Relaxed point defects in CdZn3O4 (P3m1)

Each is one defect in a periodic cell, named by the atoms that it adds and removes. Nearby atoms may have rearranged, and its site needn't be the most stable one. Unless it was free, the lattice is the bulk crystal's, which may come from another functional.

One interstitial Zn atom (Cd9O36Zn28, charge +2), relaxed in r2SCAN:
73
Lattice="9.8953 0 0 4.9476 8.5696 0 0 0 10.8777" pbc="T T T"
Cd 3.3 5.71 0.04
Cd 9.922 5.711 0.044
Cd 11.557 8.556 0.036
Cd 11.56 2.962 0.203
Cd 8.357 8.517 0.198
Cd 14.754 8.513 0.191
O 4.918 2.844 2.197
O 8.252 2.84 2.197
O 6.585 5.732 2.191
O 9.897 5.715 2.243
O 13.168 5.716 2.238
O 11.534 8.548 2.235
O 3.284 0.001 2.333
O 11.533 2.85 2.338
O 14.831 8.566 2.328
Zn 6.582 1.893 2.785
Zn 4.933 4.759 2.786
Zn 8.232 4.756 2.785
Zn 3.305 1.912 2.91
Zn 9.864 1.905 2.902
Zn 11.534 4.781 2.895
Zn 6.58 7.595 2.899
Zn 9.906 7.6 2.891
Zn 13.159 7.598 2.894
O 6.599 1.893 4.748
O 4.94 4.772 4.748
O 8.257 4.77 4.749
O 9.892 7.623 4.85
O 13.199 7.622 4.849
O 3.311 1.916 4.876
O 9.89 1.915 4.867
O 11.548 4.752 4.854
O 6.6 7.613 4.865
Zn 4.996 2.888 5.33
Zn 8.207 2.883 5.327
Zn 6.599 5.67 5.328
Zn 3.306 0.004 5.421
Zn 6.601 0.015 5.407
Zn 9.894 0.003 5.414
Zn 1.652 2.859 5.439
Zn 3.312 5.711 5.407
Zn 9.889 5.71 5.405
O 5.054 2.917 7.307
O 8.15 2.915 7.304
O 6.601 5.606 7.306
O 0.048 0.027 7.423
O 3.242 0.035 7.434
O 1.651 2.771 7.45
O 3.296 5.707 7.376
O 9.901 5.708 7.375
O 11.543 8.567 7.377
Zn 3.5 2.01 7.816
Zn 9.697 1.998 7.82
Zn 6.59 7.411 7.808
Zn 6.602 1.879 7.983
Zn 4.931 4.777 7.984
Zn 8.267 4.772 7.981
Zn 11.544 4.752 7.98
Zn 9.896 7.61 7.977
Zn 13.184 7.607 7.981
Zn 1.662 0.969 9.009
O 3.21 1.845 9.877
O 10.01 1.842 9.873
O 6.611 1.901 9.918
O 11.554 4.731 9.916
O 4.962 4.765 9.919
O 8.257 4.763 9.917
O 9.886 7.619 9.913
O 13.217 7.618 9.915
O 6.606 7.758 9.868
Cd 4.932 2.841 10.871
Cd 8.296 2.84 10.87
Cd 6.613 5.769 10.86

O in place of one Zn atom (Cd9O37Zn26, charge -4), relaxed in r2SCAN:
72
Lattice="9.8953 0 0 4.9476 8.5696 0 0 0 10.8777" pbc="T T T"
Cd 8.321 2.877 0.016
Cd 11.51 2.897 0.002
Cd 9.903 5.74 0.044
Cd 3.234 0.012 0.071
Cd 6.683 0.014 0.08
Cd 4.964 2.95 0.122
Cd 6.527 5.903 0.138
Cd 13.307 5.922 0.139
O 4.99 7.315 1.088
O 1.821 2.986 2.105
O 8.032 2.982 2.103
O 9.886 5.732 2.242
O 4.931 2.838 2.303
O 11.544 8.548 2.261
O 8.208 8.556 2.252
O 6.642 5.692 2.41
O 13.139 5.72 2.397
Zn 6.341 7.702 2.737
Zn 3.214 1.905 2.82
Zn 6.644 1.899 2.823
Zn 11.512 4.737 2.84
Zn 4.939 4.79 2.816
Zn 9.87 7.619 2.829
Zn 13.387 7.7 2.788
Zn 8.271 4.724 2.85
O 9.861 0.345 3.19
O 3.309 1.933 4.798
O 6.586 1.924 4.802
O 4.944 4.747 4.81
O 8.289 4.777 4.828
O 11.51 4.781 4.819
O 9.89 7.611 4.795
O 6.685 7.589 4.864
O 13.084 7.576 4.895
Zn 9.886 0.118 5.14
Zn 6.608 5.718 5.32
Zn 3.305 0.02 5.352
Zn 6.575 0.018 5.378
Zn 1.708 2.917 5.437
Zn 4.952 2.869 5.41
Zn 8.194 2.906 5.43
Zn 13.188 5.71 5.351
O 9.903 2.068 5.504
Zn 9.9 5.728 5.462
O 3.367 0.065 7.323
O 6.526 0.06 7.345
O 3.308 5.702 7.326
O 6.588 5.698 7.302
O 4.945 8.538 7.271
O 4.95 2.881 7.374
O 1.794 2.966 7.441
O 8.106 2.957 7.434
O 9.894 5.745 7.444
Zn 9.898 1.971 7.614
Zn 6.614 7.637 7.751
Zn 13.173 7.642 7.773
Zn 3.332 1.92 8.04
Zn 6.567 1.921 8.046
Zn 4.95 4.794 7.983
Zn 9.887 7.661 8.049
Zn 8.193 4.815 8.053
Zn 11.59 4.822 8.063
O 9.91 2.115 9.625
O 6.757 7.645 9.663
O 13.077 7.672 9.688
O 4.958 4.793 9.911
O 3.344 1.933 9.977
O 6.578 1.934 9.982
O 8.172 4.863 9.996
O 11.645 4.886 10.004
O 9.907 7.686 9.988
Cd 9.929 0.144 10.395

O in place of one Zn atom (Cd9O37Zn26, charge -3, atomic moments summing to 0.9 μB), loosely relaxed in r2SCAN:
72
Lattice="9.8953 0 0 4.9476 8.5696 0 0 0 10.8777" pbc="T T T"
Cd 8.307 2.914 0.004
Cd 11.524 2.926 0.002
Cd 9.904 5.739 0.028
Cd 3.26 0.042 0.056
Cd 6.662 0.04 0.063
Cd 4.967 2.945 0.088
Cd 6.524 5.93 0.166
Cd 13.294 5.938 0.161
O 4.957 7.493 1.263
O 1.805 2.959 2.113
O 8.036 2.964 2.099
O 9.884 5.727 2.23
O 8.21 8.545 2.248
O 4.93 2.819 2.274
O 11.557 8.536 2.255
O 6.625 5.679 2.374
O 13.146 5.692 2.366
Zn 3.223 1.899 2.815
Zn 6.634 1.892 2.816
Zn 4.934 4.747 2.82
Zn 8.27 4.713 2.83
Zn 11.504 4.722 2.828
Zn 9.877 7.61 2.829
Zn 6.425 7.668 2.79
Zn 13.344 7.669 2.801
O 9.883 0.331 3.193
O 3.312 1.912 4.794
O 6.583 1.908 4.795
O 4.946 4.743 4.808
O 8.279 4.778 4.809
O 11.515 4.78 4.807
O 9.893 7.61 4.798
O 6.672 7.577 4.854
O 13.115 7.571 4.864
Zn 9.893 0.064 5.193
Zn 3.309 0.009 5.378
Zn 6.586 0.005 5.383
O 9.897 2.004 5.393
Zn 1.698 2.9 5.386
Zn 4.951 2.86 5.411
Zn 8.199 2.896 5.385
Zn 3.293 5.697 5.375
Zn 6.605 5.699 5.361
Zn 9.898 5.721 5.456
O 6.551 0.047 7.35
O 3.346 0.05 7.346
O 3.313 5.706 7.345
O 6.583 5.705 7.333
O 4.948 8.534 7.258
O 4.95 2.891 7.377
O 1.761 2.956 7.386
O 8.136 2.953 7.385
O 9.895 5.743 7.432
Zn 9.896 1.968 7.61
Zn 6.609 7.631 7.819
Zn 13.181 7.632 7.826
Zn 3.313 1.932 8.003
Zn 6.583 1.929 8.007
Zn 4.949 4.794 8.023
Zn 8.205 4.806 8.043
Zn 11.58 4.808 8.044
Zn 9.893 7.656 8.033
O 9.911 2.158 9.616
O 6.691 7.674 9.739
O 13.127 7.686 9.745
O 6.59 1.948 9.943
O 3.333 1.951 9.94
O 4.957 4.838 9.958
O 8.156 4.893 9.983
O 11.653 4.902 9.983
O 9.908 7.687 9.972
Cd 9.915 0.228 10.465
